Relaxed crystal structures

Li3Fe2SnO6 (P-1), relaxed in r2SCAN+U:
{"group": "P-1", "cell": {"a": 3.043, "b": 6.044, "c": 6.672, "alpha": 103.18, "beta": 102.59, "gamma": 90.08}, "sites": [["Li", "1a", 0, 0, 0], ["Li", "2i", 0.3104, 0.6647, 0.6532], ["Fe", "2i", 0.3557, 0.1449, 0.6497], ["Sn", "1c", 0, 0.5, 0], ["O", "2i", 0.1356, 0.0761, 0.3307], ["O", "2i", 0.1628, 0.5995, 0.3233], ["O", "2i", 0.4989, 0.2651, 0.9989]]}

LiFeO2 (P21), relaxed in r2SCAN+U:
{"group": "P2_1", "cell": {"a": 6.399, "b": 5.228, "c": 5.495, "beta": 89.64}, "sites": [["Fe", "2a", 0.1238, 0, 0.0833], ["Fe", "2a", 0.3765, 0.8432, 0.5798], ["Li", "2a", 0.1143, 0.4841, 0.409], ["Li", "2a", 0.3757, 0.4843, 0.9346], ["O", "2a", 0.1116, 0.36, 0.0737], ["O", "2a", 0.3895, 0.4834, 0.5714], ["O", "2a", 0.129, 0.8877, 0.4058], ["O", "2a", 0.3626, 0.8859, 0.9175]]}
